Relaxed structures from a DFT study of Li on Ru's site at the coherent twin boundary on (111) in Ru (Fm-3m)

They can include metastable forms and reference structures, such as a clean host or a free molecule. Learned potentials proposed many of the starting structures, and made any amorphous part.

A guest at one site (LiRu191), relaxed in r2SCAN:
192
Lattice="8.0305 -4.6364 0 0 9.2729 0 0 0 34.8831" pbc="T T T"
Ru 4.015 -2.318 0.041
Ru 6.675 -2.289 0.041
Li 0 0 0.041
Ru 2.71 0 0.041
Ru 5.354 0 0.041
Ru 1.355 2.347 0.041
Ru 4.015 2.318 0.041
Ru 6.675 2.289 0.041
Ru 0 4.636 0.041
Ru 2.677 4.636 0.041
Ru 5.32 4.636 0.041
Ru 1.355 6.926 0.041
Ru 5.374 -3.102 2.215
Ru 4.009 -0.776 2.235
Ru 6.698 -0.776 2.235
Ru 2.657 1.534 2.215
Ru 5.354 1.552 2.235
Ru 1.333 3.86 2.235
Ru 4.021 3.861 2.235
Ru 0 6.205 2.215
Ru 2.676 6.189 2.235
Ru 1.357 -0.784 2.255
Ru 0 1.567 2.255
Ru 6.673 3.853 2.255
Ru 6.698 -3.867 4.398
Ru 2.669 -1.541 4.375
Ru 5.348 -1.541 4.402
Ru 1.333 0.769 4.398
Ru 4.021 0.775 4.402
Ru 6.691 0.766 4.402
Ru 0 3.082 4.375
Ru 2.682 3.095 4.402
Ru 5.362 3.096 4.375
Ru 1.339 5.403 4.402
Ru 4.009 5.412 4.402
Ru 0 7.734 4.398
Ru 4.021 -2.322 6.627
Ru 6.689 -2.319 6.626
Ru 0 0 6.628
Ru 2.678 0.003 6.626
Ru 5.354 0 6.611
Ru 1.341 2.317 6.626
Ru 4.009 2.315 6.627
Ru 6.694 2.316 6.626
Ru 0 4.643 6.627
Ru 2.677 4.636 6.611
Ru 5.353 4.639 6.626
Ru 1.336 6.953 6.626
Ru 5.353 -3.091 8.759
Ru 1.339 -0.773 8.763
Ru 4.016 -0.773 8.761
Ru 6.692 -0.772 8.761
Ru 0 1.546 8.763
Ru 2.677 1.546 8.759
Ru 5.353 1.545 8.761
Ru 1.338 3.864 8.761
Ru 4.015 3.863 8.761
Ru 6.692 3.864 8.763
Ru 0 6.182 8.759
Ru 2.677 6.182 8.761
Ru 4.014 -2.317 10.899
Ru 6.692 -2.317 10.899
Ru 0 0 10.9
Ru 2.678 -0.001 10.899
Ru 5.354 0 10.897
Ru 1.338 2.319 10.899
Ru 4.017 2.319 10.899
Ru 6.691 2.318 10.899
Ru 0 4.635 10.899
Ru 2.677 4.636 10.897
Ru 5.353 4.636 10.899
Ru 1.339 6.954 10.899
Ru 6.692 -3.864 13.125
Ru 2.676 -1.545 13.124
Ru 5.353 -1.546 13.125
Ru 1.339 0.773 13.125
Ru 4.015 0.773 13.125
Ru 6.693 0.772 13.125
Ru 0 3.091 13.124
Ru 2.677 3.091 13.125
Ru 5.354 3.091 13.124
Ru 1.338 5.409 13.125
Ru 4.015 5.41 13.125
Ru 0 7.727 13.125
Ru 5.354 -3.091 15.29
Ru 1.338 -0.773 15.292
Ru 4.015 -0.773 15.291
Ru 6.692 -0.773 15.291
Ru 0 1.545 15.292
Ru 2.677 1.546 15.29
Ru 5.354 1.546 15.291
Ru 1.338 3.864 15.291
Ru 4.015 3.864 15.291
Ru 6.692 3.864 15.292
Ru 0 6.182 15.29
Ru 2.677 6.182 15.291
Ru 4.015 -2.318 17.482
Ru 6.692 -2.318 17.482
Ru 0 0 17.482
Ru 2.677 0 17.482
Ru 5.354 0 17.482
Ru 1.338 2.318 17.482
Ru 4.015 2.318 17.482
Ru 6.692 2.318 17.482
Ru 0 4.636 17.482
Ru 2.677 4.636 17.482
Ru 5.354 4.636 17.482
Ru 1.338 6.955 17.482
Ru 6.692 -3.864 19.673
Ru 2.677 -1.546 19.674
Ru 5.354 -1.546 19.674
Ru 1.338 0.773 19.673
Ru 4.015 0.773 19.674
Ru 6.692 0.773 19.674
Ru 0 3.091 19.674
Ru 2.677 3.091 19.674
Ru 5.354 3.091 19.674
Ru 1.338 5.409 19.674
Ru 4.015 5.409 19.674
Ru 0 7.728 19.673
Ru 5.354 -3.091 21.841
Ru 1.339 -0.773 21.839
Ru 4.015 -0.773 21.839
Ru 6.693 -0.772 21.839
Ru 0 1.546 21.839
Ru 2.676 1.545 21.841
Ru 5.353 1.546 21.839
Ru 1.338 3.864 21.839
Ru 4.015 3.863 21.839
Ru 6.692 3.864 21.839
Ru 0 6.182 21.841
Ru 2.677 6.182 21.839
Ru 4.017 -2.319 24.066
Ru 6.691 -2.318 24.066
Ru 0 0 24.065
Ru 2.678 0.001 24.066
Ru 5.354 0 24.068
Ru 1.339 2.319 24.066
Ru 4.014 2.317 24.066
Ru 6.692 2.317 24.066
Ru 0 4.638 24.066
Ru 2.677 4.636 24.068
Ru 5.353 4.637 24.066
Ru 1.338 6.954 24.066
Ru 6.692 -3.864 26.202
Ru 2.677 -1.546 26.206
Ru 5.353 -1.545 26.203
Ru 1.339 0.773 26.202
Ru 4.016 0.773 26.203
Ru 6.692 0.772 26.203
Ru 0 3.091 26.206
Ru 2.677 3.091 26.203
Ru 5.353 3.091 26.206
Ru 1.338 5.409 26.203
Ru 4.015 5.409 26.203
Ru 0 7.727 26.202
Ru 4.009 -2.315 28.338
Ru 6.694 -2.316 28.339
Ru 0 0 28.336
Ru 2.678 -0.003 28.339
Ru 1.336 2.32 28.339
Ru 4.021 2.322 28.338
Ru 6.689 2.319 28.339
Ru 0 4.629 28.338
Ru 5.353 4.633 28.339
Ru 1.341 6.956 28.339
Ru 5.354 0 28.354
Ru 2.677 4.636 28.354
Ru 5.362 -3.096 30.59
Ru 1.333 -0.769 30.567
Ru 4.021 -0.775 30.562
Ru 6.691 -0.766 30.562
Ru 0 1.539 30.567
Ru 2.669 1.541 30.59
Ru 5.348 1.541 30.562
Ru 1.339 3.87 30.562
Ru 4.009 3.861 30.562
Ru 6.698 3.867 30.567
Ru 0 6.191 30.59
Ru 2.682 6.178 30.562
Ru 6.673 -3.853 32.71
Ru 5.354 -1.552 32.729
Ru 1.357 0.784 32.71
Ru 4.009 0.776 32.729
Ru 6.698 0.776 32.729
Ru 2.676 3.084 32.729
Ru 1.333 5.413 32.729
Ru 4.021 5.412 32.729
Ru 0 7.706 32.71
Ru 2.657 -1.534 32.75
Ru 0 3.068 32.75
Ru 5.374 3.102 32.75
